Relaxed structures: I-42d AgGaTe2(101) on I41/a ZrGeO4(112)

2 cells of AgGaTe2(101) on 2 of ZrGeO4(112), with [010] along [11-1]; the film is strained by +1.1% and −0.3% in the plane and −0.2% along its normal. The learned potential PET-MAD placed the film on the substrate, for up to three pairs of terminations. DFT then relaxed up to 6 Å on each side of the interface, with the rest of the substrate held and the rest of the film rigid, and the same atoms of each slab alone.

The interface (16 Ag, 16 Ga, 28 Ge, 112 O, 32 Te and 28 Zr atoms), relaxed in r2SCAN+rVV10:
232
Lattice="6.3002 0 0 0 13.7703 0 0 0 56" pbc="T T F"
O 2.781 5.825 6.952
O 2.781 12.71 6.952
O 4.797 3.3 7.218
O 4.797 10.186 7.218
O 2.564 1.797 7.406
O 2.564 8.682 7.406
O 5.276 0.251 7.57
O 5.276 7.136 7.57
Ge 4.366 1.778 7.944
O 0.514 4.761 7.914
Ge 4.366 8.664 7.944
O 0.514 11.646 7.914
Zr 4.368 5.178 7.993
Zr 4.368 12.063 7.993
Zr 1.405 6.76 8.066
Zr 1.405 13.645 8.066
Ge 1.464 3.248 8.152
Ge 1.464 10.134 8.152
O 0.6 1.878 8.802
O 0.6 8.764 8.802
O 2.828 3.955 8.976
O 2.828 10.84 8.976
O 3.119 6.642 9.237
O 3.119 13.527 9.237
O 4.497 2.036 9.739
O 4.497 8.921 9.739
O 4.802 4.833 10.113
O 0.571 6.582 10.094
O 4.802 11.718 10.113
O 0.571 13.467 10.094
O 0.93 3.618 10.73
O 0.93 10.503 10.73
Zr 6.295 1.692 10.891
Ge 0.026 5.118 10.936
Zr 6.295 8.577 10.891
Ge 0.026 12.003 10.936
Ge 3.18 0.02 10.968
Zr 3.206 3.439 10.959
Ge 3.18 6.905 10.968
Zr 3.206 10.324 10.959
O 2.242 1.506 11.135
O 2.242 8.391 11.135
O 4.744 0.342 11.724
O 2.653 5.379 11.689
O 4.744 7.227 11.724
O 2.653 12.264 11.689
O 4.983 3.117 12.072
O 4.983 10.002 12.072
O 0.144 5.487 12.666
O 0.144 12.372 12.666
O 0.373 1.398 13.017
O 0.373 8.283 13.017
O 2.476 3.233 13.064
O 2.476 10.118 13.064
O 2.829 0.21 13.605
O 2.829 7.095 13.605
Zr 5.076 0 13.809
Ge 1.926 1.721 13.809
Ge 5.076 3.443 13.809
Zr 1.926 5.164 13.809
Zr 5.076 6.885 13.809
Ge 1.926 8.607 13.809
Ge 5.076 10.328 13.809
Zr 1.926 12.049 13.809
O 4.172 4.954 14.012
O 4.172 11.839 14.012
O 4.526 1.931 14.554
O 0.329 3.766 14.601
O 4.526 8.816 14.554
O 0.329 10.651 14.601
O 0.558 6.562 14.952
O 0.558 13.447 14.952
O 2.025 2.045 15.549
O 2.025 8.93 15.549
O 2.254 4.841 15.9
O 4.357 6.675 15.947
O 2.254 11.726 15.9
O 4.357 13.56 15.947
O 4.71 3.652 16.489
O 4.71 10.538 16.489
Ge 0.657 0 16.692
Zr 3.807 1.721 16.692
Zr 0.657 3.443 16.692
Ge 3.807 5.164 16.692
Ge 0.657 6.885 16.692
Zr 3.807 8.607 16.692
Zr 0.657 10.328 16.692
Ge 3.807 12.049 16.692
O 6.053 1.512 16.896
O 6.053 8.397 16.896
O 0.107 5.374 17.437
O 0.107 12.259 17.437
O 2.21 0.323 17.484
O 2.21 7.208 17.484
O 2.439 3.119 17.835
O 2.439 10.005 17.835
O 3.906 5.487 18.432
O 3.906 12.372 18.432
O 4.135 1.398 18.784
O 6.238 3.233 18.83
O 4.135 8.283 18.784
O 6.238 10.118 18.83
O 0.291 0.21 19.372
O 0.291 7.095 19.372
Zr 2.538 0 19.575
Ge 5.688 1.721 19.575
Ge 2.538 3.443 19.575
Zr 5.688 5.164 19.575
Zr 2.538 6.885 19.575
Ge 5.688 8.607 19.575
Ge 2.538 10.328 19.575
Zr 5.688 12.049 19.575
O 1.635 4.954 19.779
O 1.635 11.839 19.779
O 1.988 1.931 20.32
O 1.988 8.816 20.32
O 4.091 3.766 20.367
O 4.091 10.651 20.367
O 4.32 6.562 20.718
O 4.32 13.447 20.718
O 5.763 2.016 21.322
O 5.79 8.939 21.312
O 6.006 4.857 21.647
O 1.797 6.665 21.703
O 6.011 11.776 21.674
O 1.853 13.585 21.705
O 2.179 3.632 22.201
O 2.191 10.534 22.251
Zr 4.451 3.533 22.445
Ge 1.275 5.14 22.427
Ge 4.373 6.909 22.447
Ge 1.302 12.046 22.396
Ge 4.568 13.663 22.441
Zr 1.246 1.72 22.5
Zr 1.265 8.601 22.489
Zr 4.445 10.274 22.5
O 3.484 8.409 22.61
O 3.686 1.418 22.911
O 3.815 5.428 23.219
O 3.911 12.236 23.24
O 6.051 0.3 23.283
O 5.9 7.226 23.256
O 6.219 3.195 23.545
O 6.222 9.99 23.622
O 1.375 12.322 24.122
O 1.278 5.458 24.154
O 3.581 3.343 24.474
O 1.605 8.107 24.495
O 1.759 1.311 24.554
O 3.821 10.012 24.651
Ge 3.567 1.602 24.838
Ge 6.261 3.515 25.332
Zr 2.945 5.13 25.349
Zr 6.175 6.917 25.33
Zr 3.078 11.972 25.298
O 4.107 0.03 25.416
O 3.912 7.098 25.374
Ge 0.031 10.234 25.41
Zr 0.218 13.669 25.418
Ge 2.969 8.686 25.509
O 5.393 1.973 25.632
O 5.265 4.971 25.683
O 5.474 11.758 25.752
O 1.74 10.33 25.905
O 1.516 3.689 26.078
O 5.847 8.735 26.18
O 1.743 12.989 26.445
O 1.459 6.349 26.595
Te 3.03 8.82 28.207
Te 0.04 1.611 28.311
Ga 1.884 6.425 28.394
Te 3.43 4.31 28.808
Te 0.271 11.171 29.001
Ga 5.387 13.377 29.523
Ga 1.986 2.35 29.837
Ga 5.149 9.144 29.802
Te 0.206 6.964 30.346
Te 3.207 0.142 30.691
Ag 4.836 4.865 31.127
Ag 1.776 11.56 31.262
Te 0.455 2.966 31.922
Te 3.621 9.649 31.926
Ag 1.787 7.616 32.541
Ag 5.092 0.847 32.605
Te 3.449 5.531 33.426
Te 0.299 12.416 33.426
Ga 1.881 3.495 34.031
Ga 5.031 10.38 34.031
Te 3.337 1.405 34.728
Te 0.187 8.291 34.728
Ga 5.03 6.2 35.423
Ga 1.88 13.085 35.423
Te 0.297 4.166 36.03
Te 3.447 11.051 36.03
Ag 5.044 2.019 36.819
Ag 1.894 8.904 36.819
Te 3.557 6.811 37.519
Te 0.406 13.696 37.519
Ag 1.89 4.715 38.221
Ag 5.04 11.601 38.221
Te 3.449 2.568 39.01
Te 0.299 9.453 39.01
Ga 1.881 0.532 39.615
Ga 5.031 7.417 39.615
Te 0.187 5.327 40.312
Te 3.337 12.212 40.312
Ga 5.03 3.236 41.008
Ga 1.88 10.121 41.008
Te 0.297 1.202 41.614
Te 3.447 8.088 41.614
Ag 1.894 5.941 42.403
Ag 5.044 12.826 42.403
Te 3.557 3.847 43.103
Te 0.406 10.732 43.103
Ag 1.89 1.752 43.806
Ag 5.04 8.637 43.806
Te 0.296 6.499 44.61
Te 3.446 13.385 44.61
Ga 5.014 4.481 45.204
Ga 1.864 11.366 45.204
Te 0.154 2.35 45.874
Te 3.304 9.235 45.874
Ga 4.948 0.297 46.685
Ga 1.798 7.182 46.685
Te 3.299 5.007 47.149
Te 0.149 11.893 47.149
Ag 2.241 2.39 47.617
Ag 5.391 9.275 47.617
Ag 5.188 6.411 48.312
Ag 2.038 13.296 48.312
Te 4.081 0.985 49.04
Te 0.931 7.87 49.04

The strained slab of I-42d AgGaTe2(101) alone (16 Ag, 16 Ga and 32 Te atoms), relaxed in r2SCAN+rVV10:
64
Lattice="6.3002 0 0 0 13.7703 0 0 0 34.56" pbc="T T F"
Te 0.261 1.656 6.731
Te 3.411 8.542 6.731
Te 3.432 4.319 7.673
Te 0.282 11.204 7.672
Ga 2.298 6.616 7.956
Ga 5.449 13.5 7.955
Ga 1.922 2.369 8.595
Ga 5.072 9.254 8.596
Te 3.348 0.215 9.341
Te 0.198 7.101 9.342
Ag 4.907 4.87 9.946
Ag 1.756 11.756 9.945
Te 0.461 2.94 10.72
Te 3.611 9.826 10.72
Ag 5.078 0.85 11.411
Ag 1.928 7.736 11.411
Te 3.47 5.567 12.225
Te 0.32 12.453 12.225
Ga 1.903 3.531 12.829
Ga 5.053 10.417 12.829
Te 3.359 1.442 13.527
Te 0.208 8.327 13.527
Ga 5.052 6.236 14.222
Ga 1.902 13.121 14.222
Te 0.319 4.202 14.828
Te 3.469 11.087 14.828
Ag 5.065 2.055 15.617
Ag 1.915 8.94 15.617
Te 3.578 6.847 16.317
Te 0.428 13.732 16.317
Ag 1.912 4.752 17.02
Ag 5.062 11.637 17.02
Te 3.47 2.604 17.809
Te 0.32 9.489 17.809
Ga 1.903 0.568 18.413
Ga 5.053 7.453 18.413
Te 0.208 5.363 19.111
Te 3.359 12.248 19.111
Ga 5.052 3.272 19.806
Ga 1.902 10.157 19.806
Te 0.319 1.239 20.412
Te 3.469 8.124 20.412
Ag 1.915 5.977 21.201
Ag 5.065 12.862 21.201
Te 3.578 3.883 21.902
Te 0.428 10.768 21.902
Ag 1.912 1.788 22.604
Ag 5.062 8.673 22.604
Te 0.317 6.535 23.409
Te 3.467 13.421 23.409
Ga 5.036 4.517 24.003
Ga 1.886 11.402 24.003
Te 0.176 2.386 24.673
Te 3.326 9.271 24.673
Ga 4.97 0.333 25.484
Ga 1.819 7.218 25.484
Te 3.321 5.043 25.948
Te 0.171 11.929 25.948
Ag 2.263 2.426 26.415
Ag 5.413 9.311 26.415
Ag 5.21 6.447 27.111
Ag 2.06 13.332 27.111
Te 4.103 1.021 27.838
Te 0.953 7.906 27.838

The interface (16 Ag, 16 Ga, 28 Ge, 112 O, 32 Te and 28 Zr atoms), relaxed in r2SCAN+rVV10:
232
Lattice="6.3002 0 0 0 13.7703 0 0 0 56" pbc="T T F"
O 2.781 5.825 6.915
O 2.781 12.71 6.915
O 4.797 3.3 7.182
O 4.797 10.186 7.182
O 2.564 1.797 7.369
O 2.564 8.682 7.369
O 5.276 0.251 7.534
O 5.276 7.136 7.534
Ge 4.366 1.778 7.908
O 0.514 4.761 7.878
Ge 4.366 8.664 7.908
O 0.514 11.646 7.878
Zr 4.368 5.178 7.956
Zr 1.405 6.76 8.029
Zr 4.368 12.063 7.956
Zr 1.405 13.645 8.029
Ge 1.464 3.248 8.116
Ge 1.464 10.134 8.116
O 0.6 1.878 8.766
O 0.6 8.764 8.766
O 2.828 3.955 8.94
O 2.828 10.84 8.94
O 3.119 6.642 9.2
O 3.119 13.527 9.2
O 4.497 2.036 9.703
O 4.497 8.921 9.703
O 4.802 4.833 10.076
O 0.571 6.582 10.057
O 4.802 11.718 10.076
O 0.571 13.467 10.057
O 0.93 3.618 10.694
O 0.93 10.503 10.694
Ge 3.18 0.02 10.931
Zr 6.295 1.692 10.855
Zr 3.206 3.439 10.922
Ge 0.026 5.118 10.9
Ge 3.18 6.905 10.931
Zr 6.295 8.577 10.855
Zr 3.206 10.324 10.922
Ge 0.026 12.003 10.9
O 2.242 1.506 11.099
O 2.242 8.391 11.099
O 4.744 0.342 11.687
O 2.653 5.379 11.652
O 4.744 7.227 11.687
O 2.653 12.264 11.652
O 4.983 3.117 12.035
O 4.983 10.002 12.035
O 0.144 5.487 12.629
O 0.144 12.372 12.629
O 0.373 1.398 12.981
O 2.476 3.233 13.028
O 0.373 8.283 12.981
O 2.476 10.118 13.028
O 2.829 0.21 13.569
O 2.829 7.095 13.569
Zr 5.076 0 13.773
Ge 1.926 1.721 13.773
Ge 5.076 3.443 13.773
Zr 1.926 5.164 13.773
Zr 5.076 6.885 13.773
Ge 1.926 8.607 13.773
Ge 5.076 10.328 13.773
Zr 1.926 12.049 13.773
O 4.172 4.954 13.976
O 4.172 11.839 13.976
O 4.526 1.931 14.517
O 4.526 8.816 14.517
O 0.329 3.766 14.564
O 0.329 10.651 14.564
O 0.558 6.562 14.916
O 0.558 13.447 14.916
O 2.025 2.045 15.513
O 2.025 8.93 15.513
O 2.254 4.841 15.864
O 4.357 6.675 15.911
O 2.254 11.726 15.864
O 4.357 13.56 15.911
O 4.71 3.652 16.452
O 4.71 10.538 16.452
Ge 0.657 0 16.656
Zr 3.807 1.721 16.656
Zr 0.657 3.443 16.656
Ge 3.807 5.164 16.656
Ge 0.657 6.885 16.656
Zr 3.807 8.607 16.656
Zr 0.657 10.328 16.656
Ge 3.807 12.049 16.656
O 6.053 1.512 16.859
O 6.053 8.397 16.859
O 2.21 0.323 17.447
O 0.107 5.374 17.401
O 2.21 7.208 17.447
O 0.107 12.259 17.401
O 2.439 3.119 17.799
O 2.439 10.005 17.799
O 3.906 5.487 18.396
O 3.906 12.372 18.396
O 4.135 1.398 18.747
O 4.135 8.283 18.747
O 6.238 3.233 18.794
O 6.238 10.118 18.794
O 0.291 0.21 19.335
O 0.291 7.095 19.335
Zr 2.538 0 19.539
Ge 5.688 1.721 19.539
Ge 2.538 3.443 19.539
Zr 5.688 5.164 19.539
Zr 2.538 6.885 19.539
Ge 5.688 8.607 19.539
Ge 2.538 10.328 19.539
Zr 5.688 12.049 19.539
O 1.635 4.954 19.742
O 1.635 11.839 19.742
O 1.988 1.931 20.284
O 4.091 3.766 20.33
O 1.988 8.816 20.284
O 4.091 10.651 20.33
O 4.32 6.562 20.682
O 4.32 13.447 20.682
O 5.751 2.026 21.276
O 5.791 8.944 21.278
O 6.02 4.842 21.598
O 6.006 11.766 21.643
O 1.81 6.668 21.651
O 1.849 13.57 21.667
O 2.21 3.623 22.185
O 2.185 10.539 22.229
Zr 1.216 1.724 22.402
Zr 4.474 3.533 22.431
Ge 1.295 5.134 22.357
Ge 4.412 6.918 22.416
Ge 1.286 12.047 22.391
Ge 4.537 13.649 22.406
Zr 1.267 8.6 22.455
Zr 4.438 10.275 22.482
O 3.498 8.409 22.585
O 3.658 1.419 22.821
O 6.031 0.279 23.214
O 3.854 5.432 23.196
O 5.94 7.234 23.215
O 3.901 12.233 23.237
O 6.238 3.182 23.516
O 6.209 10.02 23.618
O 1.294 5.438 24.07
O 1.382 12.338 24.118
O 1.696 1.29 24.412
O 3.733 3.284 24.509
O 1.621 8.17 24.462
Ge 3.404 1.591 24.71
O 3.792 10.039 24.666
O 4.084 0.128 25.343
Ge 0.053 3.484 25.32
Zr 2.963 5.229 25.311
Zr 0.005 6.875 25.326
Zr 3.069 11.996 25.314
O 3.974 7.147 25.353
Ge 0.037 10.28 25.405
Zr 0.158 13.718 25.359
Ge 2.973 8.685 25.518
O 5.761 1.879 25.7
O 5.355 4.94 25.689
O 5.434 11.793 25.758
O 1.664 3.646 26.005
O 1.726 10.438 25.96
O 5.903 8.772 26.201
O 1.574 6.279 26.375
O 1.734 13.14 26.457
Te 2.761 8.304 28.188
Ag 1.591 3.195 28.317
Te 5.685 1.687 28.444
Ag 5.185 9.463 28.44
Ag 1.69 0.159 28.733
Ag 4.671 6.755 29.418
Te 0.139 11.483 29.709
Te 3.345 4.38 29.94
Ga 1.726 9.518 30.368
Ga 4.853 2.277 30.732
Te 3.194 0.241 31.11
Te 0.325 7.34 31.165
Ga 1.682 5.158 31.808
Ga 4.822 12.044 31.788
Te 3.286 9.999 32.419
Te 0.156 3.147 32.575
Ag 1.632 0.944 33.242
Ag 4.782 7.829 33.242
Te 3.12 5.736 33.942
Te 6.27 12.621 33.942
Ag 4.786 3.64 34.645
Ag 1.636 10.525 34.645
Te 3.227 1.493 35.434
Te 0.077 8.378 35.434
Ga 1.645 6.342 36.038
Ga 4.795 13.227 36.038
Te 0.189 4.252 36.735
Te 3.339 11.137 36.735
Ga 1.646 2.161 37.431
Ga 4.796 9.046 37.431
Te 0.079 0.127 38.037
Te 3.229 7.013 38.037
Ag 4.782 4.865 38.826
Ag 1.632 11.751 38.826
Te 3.12 2.772 39.526
Te 6.27 9.657 39.526
Ag 4.786 0.677 40.229
Ag 1.636 7.562 40.229
Te 0.077 5.414 41.018
Te 3.227 12.299 41.018
Ga 1.645 3.378 41.622
Ga 4.795 10.264 41.622
Te 0.189 1.288 42.32
Te 3.339 8.174 42.32
Ga 4.796 6.083 43.015
Ga 1.646 12.968 43.015
Te 3.229 4.049 43.621
Te 0.079 10.934 43.621
Ag 4.748 1.874 44.419
Ag 1.598 8.759 44.419
Te 6.232 6.669 45.133
Te 3.082 13.554 45.133
Ag 1.78 4.73 45.897
Ag 4.93 11.615 45.897
Te 0.189 2.5 46.494
Te 3.339 9.385 46.494
Ga 1.613 0.354 47.26
Ga 4.763 7.239 47.26
Ga 4.397 3 47.918
Ga 1.247 9.885 47.918
Te 3.243 5.294 48.191
Te 0.093 12.179 48.191
Te 3.293 1.049 49.127
Te 0.143 7.934 49.127

The strained slab of I-42d AgGaTe2(101) alone (16 Ag, 16 Ga and 32 Te atoms), relaxed in r2SCAN+rVV10:
64
Lattice="6.3002 0 0 0 13.7703 0 0 0 34.56" pbc="T T F"
Te 5.794 1.688 6.742
Te 2.644 8.573 6.742
Ag 1.565 3.134 7.41
Ag 4.715 10.019 7.411
Ag 1.348 0.278 8.142
Ag 4.497 7.163 8.143
Te 3.422 4.544 8.613
Te 0.272 11.43 8.612
Ga 4.939 2.39 9.085
Ga 1.788 9.275 9.085
Te 3.428 0.345 9.888
Te 0.278 7.23 9.888
Ga 1.713 5.097 10.553
Ga 4.863 11.982 10.553
Te 0.142 3.074 11.153
Te 3.292 9.959 11.153
Ag 1.687 0.931 11.955
Ag 4.837 7.817 11.955
Te 3.174 5.723 12.655
Te 0.024 12.608 12.655
Ag 4.84 3.628 13.357
Ag 1.69 10.513 13.357
Te 3.282 1.48 14.146
Te 0.132 8.365 14.146
Ga 1.699 6.329 14.751
Ga 4.849 13.215 14.751
Te 0.244 4.239 15.448
Te 3.394 11.125 15.448
Ga 1.7 2.149 16.144
Ga 4.85 9.034 16.144
Te 0.133 0.115 16.75
Te 3.283 7 16.75
Ag 4.837 4.853 17.539
Ag 1.687 11.738 17.539
Te 3.174 2.76 18.239
Te 0.024 9.645 18.239
Ag 4.84 0.664 18.942
Ag 1.69 7.55 18.942
Te 0.132 5.402 19.731
Te 3.282 12.287 19.731
Ga 1.699 3.366 20.335
Ga 4.849 10.251 20.335
Te 0.244 1.276 21.033
Te 3.394 8.161 21.033
Ga 4.85 6.07 21.728
Ga 1.7 12.955 21.728
Te 3.283 4.037 22.334
Te 0.133 10.922 22.334
Ag 4.803 1.861 23.132
Ag 1.653 8.746 23.132
Te 6.287 6.656 23.846
Te 3.137 13.541 23.846
Ag 1.834 4.718 24.61
Ag 4.984 11.603 24.61
Te 0.243 2.487 25.207
Te 3.393 9.372 25.207
Ga 1.668 0.342 25.973
Ga 4.818 7.227 25.973
Ga 4.452 2.988 26.631
Ga 1.302 9.873 26.631
Te 3.297 5.281 26.904
Te 0.147 12.166 26.904
Te 3.348 1.036 27.84
Te 0.198 7.922 27.84
